Relaxed crystal structures

LiZnVO4 (Imma), relaxed in r2SCAN:
{"group": "Imma", "cell": {"a": 5.79, "b": 5.928, "c": 8.193}, "sites": [["Zn", "4a", 0, 0, 0], ["Li", "4d", 0.25, 0.25, 0.75], ["V", "4e", 0, 0.25, 0.3772], ["O", "8h", 0, 0.0166, 0.257], ["O", "8i", 0.2511, 0.25, 1.0005]]}

LiZnVO4 (I212121), relaxed in r2SCAN:
{"group": "I2_12_12_1", "cell": {"a": 7.039, "b": 7.041, "c": 6.684}, "sites": [["Li", "4a", 0.8579, 0, 0.25], ["Zn", "4b", 0.25, 0.8884, 0], ["V", "4c", 0, 0.25, 0.8776], ["O", "8d", 0.3013, 0.2719, 0.2692], ["O", "8d", 0.0243, 0.0494, 0.0215]]}

LiZnVO4 (I-4), relaxed in r2SCAN:
{"group": "I-4", "cell": {"a": 4.458, "c": 9.016}, "sites": [["V", "2a", 0, 0, 0], ["Li", "2b", 0, 0, 0.5], ["Zn", "2c", 0, 0.5, 0.25], ["O", "8g", 0.2021, 0.245, 0.1074]]}

LiZnVO4 (Pc), relaxed in r2SCAN:
{"group": "Pn", "cell": {"a": 6.333, "b": 5.569, "c": 5.133, "beta": 90.69}, "sites": [["V", "2a", 0, 0.8357, 0], ["Zn", "2a", 0.2494, 0.3365, 0.9956], ["Li", "2a", 0.497, 0.835, 0.9944], ["O", "2a", 0.2232, 0.6704, 0.9261], ["O", "2a", 0.7743, 0.7111, 0.8715], ["O", "2a", 0.0271, 0.1187, 0.8762], ["O", "2a", 0.4754, 0.1531, 0.8304]]}
